Relaxed point defects in AlAs (F-43m)

Each is one defect in a periodic cell, named by the atoms that it adds and removes. Nearby atoms may have rearranged, and its site needn't be the most stable one. Unless it was free, the lattice is the bulk crystal's, which may come from another functional.

Cr in place of one Al atom (Al26As27Cr, charge +1, atomic moments summing to 2.1 μB), relaxed in r2SCAN:
54
Lattice="-8.5176 0 8.5176 0 8.5176 8.5176 -8.5176 8.5176 0" pbc="T T T"
Al -2.847 2.836 0.027
Al -5.663 5.651 0.023
Al -0.046 2.839 2.83
Al -2.854 5.679 2.838
Al -5.681 8.498 2.836
Al -2.87 0.033 2.851
Al -8.5 5.652 2.857
As -4.267 4.259 4.251
As -7.109 7.101 4.257
As -9.947 9.934 4.261
Al -0.04 5.655 5.644
Al -5.668 0.033 5.65
Al -8.494 2.835 5.675
Al -2.848 2.843 5.667
Al -5.681 5.68 5.663
Al -8.528 8.511 5.678
Al -2.851 8.5 5.668
Al -5.693 11.338 5.674
As -7.106 4.273 7.086
As -9.946 7.095 7.09
As -4.278 7.104 7.09
As -12.772 9.934 7.087
As -7.111 9.932 7.092
As -9.943 12.768 7.092
Al -5.686 2.84 8.468
Al -8.528 5.68 8.508
Al -2.874 5.656 8.475
Al -11.357 8.51 8.508
Al -5.697 8.514 8.512
Al -8.527 11.343 8.511
Cr -8.52 16.963 8.517
As -9.95 4.272 9.931
As -12.778 7.1 9.929
As -7.111 7.096 9.926
As -15.657 9.913 9.892
As -9.945 9.932 9.926
As -4.28 9.936 9.93
As -12.793 12.758 9.935
As -7.11 12.766 9.929
As -9.959 15.606 9.938
Al -5.7 5.671 11.335
Al -8.525 8.514 11.34
Al -11.361 11.339 11.345
Al -5.686 11.36 11.353
As -9.945 7.103 12.76
As -12.785 9.939 12.769
As -7.108 9.936 12.759
As -15.618 12.758 12.759
As -9.952 12.756 12.778
As -12.786 15.588 12.77
Al -11.355 14.184 14.2
As -12.778 12.756 15.601
As -15.614 15.605 15.598
As -9.905 9.903 15.652

Cr in place of one Al atom (Al26As27Cr, charge -1, atomic moments summing to 3.2 μB), relaxed in r2SCAN:
54
Lattice="-8.5176 0 8.5176 0 8.5176 8.5176 -8.5176 8.5176 0" pbc="T T T"
Cr -8.513 8.513 0.009
As -9.93 9.945 4.246
As -4.259 4.259 4.258
As -7.094 7.1 4.251
Al -11.359 5.681 5.676
Al -5.678 5.685 5.681
Al -8.514 8.518 5.668
Al -11.363 11.341 5.675
Al -8.512 14.183 5.676
As -7.098 4.268 7.099
As -9.939 7.111 7.098
As -4.245 7.1 7.094
As -12.796 9.943 7.105
As -7.092 9.938 7.095
As -9.943 12.761 7.09
Al -8.517 5.684 8.518
Al -11.372 8.518 8.522
Al -5.662 8.518 8.514
Al -14.211 11.365 8.549
Al -8.517 11.352 8.518
Al -11.352 14.185 8.523
Al -5.683 14.187 8.51
As -9.936 4.267 9.937
As -12.791 7.102 9.941
As -7.095 7.111 9.938
As -9.942 9.938 9.941
As -4.24 9.943 9.93
As -12.777 12.784 9.941
As -7.092 12.763 9.943
As -9.926 15.557 9.933
As -15.595 9.974 9.967
Al -14.209 8.554 11.349
Al -17.005 11.369 11.349
Al -11.325 17.02 11.329
Al -11.358 5.685 11.353
Al -8.52 8.517 11.369
Al -5.673 11.341 11.359
Al -11.365 11.359 11.367
Al -14.192 14.199 11.359
Al -8.522 14.184 11.359
As -9.941 7.098 12.783
As -12.774 9.933 12.779
As -7.104 9.944 12.789
As -15.609 12.784 12.776
As -9.941 12.783 12.779
As -12.776 15.633 12.777
Al -11.34 8.552 14.207
Al -14.185 11.359 14.189
Al -8.548 11.365 14.208
Al -14.228 17.02 14.223
As -9.952 9.967 15.592
As -12.773 12.783 15.614
As -15.629 15.558 15.619
Al -11.338 11.363 17.002

Cr in place of one Al atom (Al26As27Cr, charge -3), loosely relaxed in r2SCAN:
54
Lattice="-8.5176 0 8.5176 0 8.5176 8.5176 -8.5176 8.5176 0" pbc="T T T"
As -9.926 9.948 4.248
As -4.247 4.264 4.253
As -7.082 7.1 4.255
Al -5.677 5.678 5.691
Al -8.498 8.526 5.665
Al -11.344 11.35 5.683
As -7.088 4.242 7.092
As -9.927 7.111 7.1
As -4.238 7.093 7.094
As -12.788 9.945 7.091
As -7.078 9.96 7.089
As -9.928 12.801 7.081
Al -8.505 5.662 8.514
Al -11.366 8.529 8.521
Al -5.652 8.526 8.505
Al -8.5 11.392 8.515
Al -14.221 11.324 8.577
Al -11.287 14.248 8.564
As -9.794 15.7 9.842
As -9.927 4.241 9.933
As -12.784 7.105 9.934
As -7.084 7.109 9.926
As -15.656 9.839 9.891
As -4.228 9.944 9.933
As -9.931 9.961 9.934
As -12.759 12.79 9.923
As -7.078 12.803 9.948
Al -11.341 5.681 11.331
Al -14.223 8.55 11.334
Al -16.963 11.321 11.327
Al -5.669 11.347 11.347
Al -8.541 14.246 11.323
Al -11.29 16.977 11.311
Al -8.512 8.526 11.355
Al -11.356 11.375 11.375
Al -14.176 14.188 11.354
As -9.924 7.091 12.762
As -12.768 9.926 12.765
As -7.087 9.944 12.775
As -15.604 12.788 12.767
As -9.927 12.806 12.771
As -12.769 15.638 12.77
Al -11.329 8.509 14.19
Al -8.538 11.349 14.186
Al -14.164 11.374 14.174
Al -16.968 14.246 14.224
Al -11.354 14.193 14.187
Al -14.245 16.976 14.238
As -9.974 9.943 15.549
As -12.778 12.81 15.614
As -15.728 15.708 15.726
Cr -8.586 8.643 16.962
Al -11.346 11.356 16.986
Al -14.243 14.254 16.99

Cr in place of one Al atom (Al26As27Cr, charge -2, atomic moments summing to 3.6 μB), relaxed in r2SCAN:
54
Lattice="-8.5176 0 8.5176 0 8.5176 8.5176 -8.5176 8.5176 0" pbc="T T T"
As -7.102 7.103 4.247
As -9.942 9.945 4.247
As -4.259 4.266 4.258
Al -5.684 5.691 5.683
Al -8.52 8.521 5.665
Al -11.352 11.357 5.683
As -7.094 4.253 7.094
As -9.938 7.099 7.097
As -4.247 7.101 7.102
As -12.789 9.945 7.092
As -7.094 9.942 7.096
As -9.938 12.793 7.096
Al -8.517 5.664 8.518
Al -11.371 8.521 8.514
Al -5.663 8.52 8.521
Al -8.518 11.37 8.517
Cr -8.517 17.022 8.525
Al -14.215 11.339 8.559
Al -11.34 14.211 8.56
As -9.94 4.252 9.942
As -12.789 7.103 9.933
As -7.096 7.098 9.939
As -9.94 9.943 9.94
As -4.245 9.945 9.943
As -12.78 12.776 9.931
As -7.097 12.793 9.937
As -15.596 9.961 9.956
As -9.967 15.592 9.967
Al -14.218 8.561 11.335
Al -16.992 11.338 11.338
Al -8.56 14.211 11.341
Al -11.344 16.996 11.347
Al -11.352 5.692 11.35
Al -8.515 8.52 11.37
Al -11.369 11.363 11.373
Al -5.684 11.356 11.35
Al -14.189 14.183 11.363
As -9.933 7.1 12.788
As -12.774 9.922 12.778
As -7.092 9.944 12.788
As -15.62 12.776 12.773
As -9.928 12.774 12.783
As -12.776 15.617 12.777
Al -11.332 8.559 14.22
Al -8.558 11.335 14.218
Al -14.179 11.362 14.183
Al -16.991 14.212 14.213
Al -11.362 14.181 14.191
Al -14.208 16.996 14.207
As -9.95 9.955 15.6
As -12.769 12.774 15.625
As -15.589 15.596 15.588
Al -11.333 11.336 16.993
Al -14.212 14.212 16.991

Cr in place of one Al atom (Al26As27Cr, atomic moments summing to 2.7 μB), relaxed in r2SCAN:
54
Lattice="-8.5176 0 8.5176 0 8.5176 8.5176 -8.5176 8.5176 0" pbc="T T T"
Al -2.849 0.017 2.832
Al -2.835 5.644 2.821
Al -8.519 5.682 2.843
Al -8.512 11.327 2.837
Al -5.646 8.491 2.875
As -4.266 4.249 4.253
As -7.098 7.086 4.272
As -9.942 9.931 4.265
Al -2.886 8.501 5.631
Al -2.842 2.839 5.676
Al -5.697 5.644 5.683
Al -8.522 8.506 5.681
Al -5.688 11.353 5.673
As -7.117 4.218 7.096
As -9.942 7.086 7.096
As -4.285 7.089 7.08
As -12.773 9.931 7.093
As -7.11 9.941 7.094
As -9.944 12.786 7.09
Cr -8.532 0.058 8.511
Al -14.197 5.683 8.518
Al -8.527 5.651 8.509
Al -2.853 5.688 8.499
Al -11.358 8.506 8.515
Al -5.695 8.507 8.505
Al -14.203 11.325 8.521
Al -2.855 11.328 8.49
Al -8.526 11.364 8.51
As -9.938 4.218 9.92
As -12.766 7.086 9.939
As -7.114 7.087 9.921
As -9.944 9.941 9.925
As -4.28 9.933 9.925
As -12.786 12.775 9.93
As -7.107 12.785 9.93
As -9.932 15.624 9.926
As -15.571 9.877 9.986
Al -5.692 5.673 11.344
Al -8.531 8.507 11.339
Al -11.365 11.354 11.347
Al -5.691 11.358 11.345
As -9.955 7.089 12.75
As -7.112 9.934 12.754
As -12.786 9.95 12.767
As -15.622 12.776 12.77
As -9.951 12.776 12.766
As -12.787 15.61 12.768
Al -8.533 5.689 14.182
Al -5.689 8.536 14.186
Al -8.547 11.33 14.178
Al -11.364 14.19 14.191
As -10.002 9.894 15.547
As -12.787 12.776 15.604
As -15.631 15.629 15.622
